Relaxed surfaces of GdTaO3 (Amm2)

Miller indices refer to the conventional cell with roughly a = 5.7 Å, b = 17.4 Å, c = 5.2 Å. A slab's termination, or an adsorbate's site, needn't be the most stable one. Unless it was free, the lattice is the bulk crystal's, which may come from another functional.

A (010) slab (8 Gd, 24 O and 8 Ta atoms, net moment 1.7 μB), relaxed in r2SCAN with the first 16 atoms held:
40
Lattice="5.1959 0 0 0 5.7478 0 0 0 30.9107" pbc="T T F"
Ta 1.716 0 13.208
Ta 4.302 1.431 13.208
Ta 1.69 2.874 13.208
Ta 4.302 4.317 13.208
O 5.182 0 14.486
O 2.565 1.438 14.546
O 5.16 2.874 14.495
O 2.565 4.31 14.546
Gd 1.326 0 16.404
Gd 3.72 2.874 16.365
O 5.122 1.443 17.427
O 5.122 4.305 17.427
O 2.524 1.443 17.664
O 2.524 4.305 17.664
Gd 3.924 0 18.687
Gd 1.122 2.874 18.726
Gd 3.87 0 7.734
Gd 1.157 2.874 7.738
O 2.518 1.442 8.791
O 2.518 4.305 8.791
O 5.109 1.439 8.956
O 5.109 4.309 8.956
Gd 1.299 0 10.024
Gd 3.726 2.874 10.077
O 5.177 0 11.925
O 2.564 1.438 11.864
O 5.165 2.874 11.913
O 2.564 4.31 11.864
O 5.177 1.443 20.517
O 5.177 4.304 20.517
O 2.621 0 20.597
O 2.546 2.874 20.579
Ta 4.368 0 21.895
Ta 1.733 1.396 21.888
Ta 4.251 2.874 21.861
Ta 1.733 4.352 21.888
O 0.014 1.492 23.015
O 2.58 2.874 23.035
O 0.014 4.256 23.015
O 2.612 0 23.05

A (010) slab (16 Gd, 48 O and 16 Ta atoms), relaxed in r2SCAN:
80
Lattice="5.7478 0 0 0 10.3917 0 0 0 32.4918" pbc="T T F"
O 4.861 2.423 7.886
O 1.971 7.907 7.872
O 1.72 4.094 8.138
O 4.585 6.252 8.134
Gd 0.952 6.212 8.636
Gd 3.827 4.11 8.669
Gd 3.812 8.254 8.713
Gd 0.94 2.087 8.775
O 1.249 0.098 10.513
O 2.687 2.69 10.561
O 5.562 2.709 10.594
O 2.715 7.753 10.612
O 5.548 7.76 10.552
O 4.107 10.333 10.558
O 1.266 5.24 10.7
O 4.112 5.183 10.712
Ta 2.687 0.888 11.847
Ta 5.552 0.867 11.822
Ta 1.243 8.698 11.835
Ta 1.255 3.501 11.934
Ta 4.123 3.479 11.948
Ta 5.559 6.087 11.941
Ta 4.135 8.683 11.903
Ta 2.692 6.095 11.989
O 1.241 0.025 13.174
O 4.125 0.029 13.195
O 2.682 2.597 13.191
O 5.567 2.569 13.157
O 5.584 7.83 13.171
O 2.67 7.858 13.185
O 1.24 5.238 13.308
O 4.135 5.233 13.315
Gd 5.54 1.257 15.068
Gd 2.671 4.079 15.071
Gd 5.541 6.466 15.118
Gd 2.656 9.26 15.055
O 1.235 2.665 16.093
O 4.106 2.663 16.094
O 1.231 7.869 16.142
O 4.087 7.865 16.128
O 1.227 0.068 16.343
O 4.098 0.064 16.34
O 1.241 5.27 16.375
O 4.097 5.268 16.388
Gd 2.668 1.469 17.389
Gd 5.547 3.855 17.371
Gd 2.66 6.674 17.439
Gd 5.532 9.064 17.391
O 1.245 2.636 19.169
O 4.139 2.631 19.162
O 5.589 5.226 19.315
O 2.675 5.256 19.299
O 1.246 7.812 19.302
O 4.13 7.817 19.278
O 2.686 10.387 19.276
O 5.572 10.361 19.309
Ta 1.259 0.898 20.538
Ta 4.128 0.877 20.521
Ta 2.696 3.492 20.489
Ta 5.563 3.484 20.54
Ta 1.247 6.094 20.647
Ta 4.14 6.081 20.578
Ta 2.692 8.677 20.625
Ta 5.557 8.657 20.648
O 1.272 2.633 21.778
O 4.115 2.576 21.764
O 2.693 0.085 21.908
O 5.566 0.106 21.877
O 2.721 5.15 21.869
O 5.551 5.157 21.93
O 4.112 7.737 21.913
O 1.253 7.891 21.963
Gd 0.944 9.85 23.692
Gd 3.834 1.477 23.798
Gd 3.822 5.622 23.771
Gd 0.961 3.577 23.851
O 1.729 1.462 24.338
O 4.592 3.619 24.344
O 1.981 5.272 24.613
O 4.867 10.182 24.582

A (031) slab (12 Gd, 36 O and 12 Ta atoms, net moment 1.4 μB), relaxed in r2SCAN with the first 29 atoms held:
60
Lattice="5.7478 0 0 0 11.6616 0 0 0 27.1195" pbc="T T F"
O 1.443 2.695 11.342
O 4.305 2.695 11.342
O 1.438 10.45 11.379
O 4.31 10.45 11.379
O 0 6.756 11.577
O 2.874 6.763 11.555
Gd 0 0.999 11.699
Ta 1.431 8.294 11.777
Ta 4.317 8.294 11.777
Gd 2.874 2.862 13.099
O 0 8.657 13.285
O 2.874 8.678 13.275
O 1.443 1.135 13.433
O 4.305 1.135 13.433
O 1.438 4.987 13.455
O 4.31 4.987 13.455
Gd 2.874 11.031 13.454
Ta 0 6.55 13.718
Ta 2.874 6.567 13.699
Gd 0 0.96 15.158
O 1.438 6.978 15.244
O 4.31 6.978 15.244
O 1.443 10.884 15.207
O 4.305 10.884 15.207
O 0 3.283 15.442
O 2.874 3.291 15.42
Ta 1.431 4.821 15.642
Ta 4.317 4.821 15.642
Gd 0 9.188 15.564
O 0 10.204 7.69
O 2.874 10.178 7.732
Ta 1.454 11.575 8
Ta 4.294 11.575 8
Gd 2.874 6.421 9.319
O 0 0.417 9.396
O 2.874 0.453 9.42
O 1.526 4.762 9.457
O 4.222 4.762 9.457
Gd 2.874 2.99 9.614
O 1.466 8.422 9.666
O 4.282 8.422 9.666
Ta 0 9.913 9.854
Ta 2.874 9.984 9.886
Gd 0 4.496 11.041
Gd 2.874 11.123 16.926
O 0 5.156 17.143
O 2.874 5.183 17.116
O 1.465 1.53 17.171
O 4.283 1.53 17.171
Ta 0 3.016 17.51
Ta 2.874 3.09 17.511
O 1.439 9.322 17.454
O 4.309 9.322 17.454
Gd 2.874 7.465 17.611
O 1.401 3.56 18.887
O 4.347 3.56 18.887
Gd 0 8.815 19.078
O 1.359 7.135 19.206
O 4.389 7.135 19.206
Gd 0 5.404 19.369

A (111) slab (12 Gd, 36 O and 12 Ta atoms), relaxed in r2SCAN with the first 23 atoms held:
60
Lattice="7.7482 0 0 1.7421 8.8861 0 0 0 26.3387" pbc="T T F"
Ta 4.581 6.312 11.123
O 2.936 7.641 11.079
O 7.875 4.868 11.453
Ta 1.779 6.106 12.049
O 7.875 7.481 12.033
O 5.053 4.715 12.42
O 2.28 1.414 12.624
O 6.163 1.644 12.683
Gd 8.165 2.698 12.835
Gd 4.154 2.627 12.974
Ta 6.704 5.896 12.997
O 5.053 7.21 12.974
O 2.257 4.451 13.333
Ta 3.893 5.684 13.95
O 2.257 7.063 13.913
Gd 8.165 8.861 14.204
O 7.199 4.292 14.283
Gd 4.154 8.867 14.361
O 4.421 0.994 14.513
O 0.538 1.228 14.557
O 7.199 6.805 14.842
Ta 1.097 5.476 14.886
O 4.39 4.032 15.215
O 3.592 5.67 7.883
Ta 4.898 6.935 8.42
O 3.551 8.266 8.474
O 2.184 2.513 8.734
O 6.022 2.486 8.767
O 8.496 5.585 8.752
Gd 4.084 3.564 9.025
Gd 7.98 3.427 9.07
Ta 2.265 6.742 9.293
O 8.511 8.033 9.347
O 5.714 5.374 9.554
O 5.71 7.899 10.124
Ta 7.354 6.544 10.195
Gd 2.249 0.878 10.348
Gd 6.034 0.974 10.47
O 2.922 5.149 10.506
O 8.044 1.937 10.69
O 4.114 2.114 10.736
Ta 6.078 5.264 15.766
O 4.394 6.625 15.792
O 1.65 3.86 16.167
O 6.446 0.507 16.42
O 2.533 0.747 16.477
Gd 4.558 1.704 16.7
Gd 0.554 1.767 16.81
Ta 3.261 5.042 16.762
O 1.638 6.377 16.757
O 6.588 3.599 17.025
O 6.589 6.196 17.587
Ta 8.22 4.83 17.683
O 4.009 3.463 17.975
Gd 8.199 7.997 18.141
Gd 4.34 8.124 18.093
O 0.632 0.158 18.431
O 4.539 0.193 18.396
Ta 5.474 4.676 18.417
O 4.019 5.962 18.56

A (131) slab (16 Gd, 48 O and 16 Ta atoms), relaxed in r2SCAN with the first 31 atoms held:
80
Lattice="7.7482 0 0 -2.5217 10.4248 0 0 0 28.0011" pbc="T T F"
Ta -1.151 6.512 11.71
O 1.501 0.871 12.14
O 4.962 7.811 12.173
O 5.383 1.064 12.278
O -0.653 4.515 12.294
Ta 3.802 5.98 12.508
Gd -0.363 1.992 12.8
Gd 3.374 1.875 12.904
O 2.156 7.235 12.946
O 4.273 4.023 13.14
Gd 3.122 9.383 13.094
Gd -0.889 9.332 13.242
Ta 0.999 5.454 13.297
O 1.12 10.222 13.75
O -0.653 6.742 13.778
O 7.507 -0.001 13.875
O 1.477 3.447 13.896
Ta 5.925 4.916 14.105
O 4.273 6.15 14.558
O 6.42 2.955 14.725
Ta 3.113 4.375 14.917
O 3.243 9.158 15.347
O 1.477 5.674 15.381
O 3.611 2.377 15.501
O -0.623 9.351 15.485
Ta 0.317 3.843 15.715
Gd 1.379 10.279 16.007
Gd 5.117 10.163 16.111
O 6.42 5.098 16.153
O 0.789 1.885 16.348
Gd -0.363 7.246 16.301
Ta 4.619 9.038 7.677
O 3.279 10.328 8.142
O 5.604 7.426 8.266
Ta 2.163 8.592 8.651
O 1.42 3.228 8.892
O 5.263 3.239 8.944
O 0.566 9.879 9.042
O 2.766 6.68 9.187
Ta -0.556 8.154 9.375
Gd -0.534 3.999 9.548
Gd 3.321 4.193 9.549
O -2.186 9.447 9.717
Gd 1.523 1.131 9.874
O -0.053 6.209 9.919
Gd 5.25 1.228 9.961
Ta 4.436 7.637 10.134
O -0.476 2.024 10.513
O 3.356 2.212 10.636
O 2.76 8.859 10.609
O 4.934 5.656 10.696
Ta 1.628 7.03 10.932
O -0.028 8.272 11.36
O 2.17 5.068 11.49
Ta 5.268 3.325 16.504
Gd 3.312 7.21 16.499
O 5.785 1.294 17.024
O 3.606 4.612 17.041
O 5.328 8.027 16.987
O 1.425 8.315 17.154
Ta 2.48 2.765 17.313
O 0.812 4.023 17.808
O 3.018 0.78 17.865
Ta -0.337 2.199 18.081
O 0.265 0.196 18.426
O 5.792 3.435 18.631
O -0.406 6.982 18.576
O 3.403 7.291 18.777
Ta 4.759 1.546 18.852
Gd 5.527 8.099 19.23
Gd 1.374 8.191 19.419
Ta 1.738 1.001 19.488
O 3.065 2.703 19.455
Gd 3.48 5.197 19.559
Gd -0.37 5.061 19.655
O 2.244 10.4 19.849
O 0.37 2.215 20.073
O -0.558 9.533 20.07
O 5.404 5.99 20.245
O 1.542 5.972 20.314

A (120) slab (24 Gd, 72 O and 24 Ta atoms), relaxed in r2SCAN:
120
Lattice="5.1959 0 0 0 20.8121 0 0 0 29.7543" pbc="T T F"
Ta 4.206 0.34 7.645
O 0.089 2.01 8.188
O 5.158 9.577 8.237
O 2.901 19.892 8.204
O 2.753 12.218 8.273
Gd 1.009 4.378 8.583
Gd 3.61 14.605 8.612
Ta 1.794 0.885 8.836
O 5.016 6.098 8.862
Ta 4.219 11.026 8.948
O 2.447 16.374 8.886
O 2.356 5.932 9.013
O 4.987 16.144 9.064
O 0.028 12.854 9.283
O 2.59 2.737 9.407
Gd 1.131 7.838 9.381
Gd 3.792 18.047 9.39
O 0.078 20.596 9.507
O 2.674 10.062 9.755
Ta 4.356 1.638 10.089
Ta 1.783 11.918 10.095
O 2.616 13.84 10.541
O 0.016 3.546 10.575
O 2.612 0.543 10.739
Gd 3.771 5.911 10.659
Gd 1.222 16.274 10.707
O 0.033 10.838 10.768
O 5.041 7.702 11.205
O 2.473 18.123 11.174
Ta 1.749 2.405 11.312
O 2.412 7.568 11.323
Ta 4.357 12.72 11.285
O 5.059 17.98 11.279
O 0.009 14.589 11.738
O 2.61 4.249 11.827
Gd 1.098 19.815 11.778
Gd 3.67 9.342 11.86
O 0.01 1.281 12.026
O 2.597 11.652 12.049
Ta 4.35 3.196 12.513
Ta 1.744 13.561 12.469
O 2.59 15.473 12.9
O 5.193 5.081 12.999
Gd 1.087 7.377 13.109
Gd 3.704 17.829 13.084
O 2.625 2.112 13.205
O 0.019 12.497 13.181
O 5.119 9.254 13.619
Ta 4.327 14.36 13.645
O 2.519 19.7 13.572
Ta 1.73 3.96 13.719
O 5.122 19.48 13.721
O 2.507 9.029 13.775
O 5.175 16.244 14.109
O 2.575 5.832 14.196
Gd 3.93 0.509 14.269
Gd 1.327 10.898 14.25
O 2.587 13.264 14.394
O 5.185 2.845 14.453
Ta 1.712 15.171 14.838
Ta 4.31 4.758 14.916
O 2.587 17.084 15.301
O 5.185 6.665 15.361
Gd 3.925 9.031 15.503
Gd 1.333 19.419 15.485
O 2.578 3.685 15.645
O 5.172 14.097 15.558
O 2.524 0.449 16.033
O 5.105 10.899 15.979
Ta 4.328 15.969 16.035
Ta 1.73 5.569 16.109
O 2.522 10.675 16.135
O 5.117 0.228 16.181
O 0.026 17.817 16.549
O 2.617 7.432 16.574
Gd 3.685 12.552 16.645
Gd 1.106 2.1 16.669
O 2.595 14.848 16.755
O 5.189 4.455 16.854
Ta 1.752 16.733 17.241
Ta 4.343 6.368 17.286
O 0 8.276 17.705
O 2.608 18.648 17.728
Gd 1.072 10.587 17.894
O 0.011 15.68 17.927
Gd 3.696 0.113 17.975
O 2.608 5.34 18.017
O 5.01 12.361 18.431
Ta 4.347 17.524 18.442
O 2.461 1.948 18.474
Ta 1.76 7.208 18.469
O 2.443 12.227 18.549
O 5.072 1.805 18.579
Gd 3.821 3.654 19.047
O 2.631 9.091 18.986
O 0.014 19.386 19.015
Gd 1.173 14.018 19.094
O 0.019 6.089 19.213
O 2.613 16.383 19.179
Ta 4.381 8.011 19.659
Ta 1.757 18.291 19.665
O 0.077 9.866 20
O 2.675 20.145 20.246
O 5.187 17.192 20.347
Gd 1.195 1.881 20.363
Gd 3.729 12.092 20.373
O 2.627 7.075 20.472
O 2.39 3.784 20.69
O 4.954 13.997 20.741
Ta 1.621 8.903 20.806
O 5.046 3.554 20.867
O 2.418 13.831 20.892
Ta 4.392 19.044 20.918
Gd 1.013 5.323 21.142
Gd 3.607 15.552 21.17
O 0.302 0.037 21.55
O 0.155 7.71 21.481
O 2.561 10.351 21.517
O 2.686 17.919 21.566
Ta 1.607 19.589 22.109
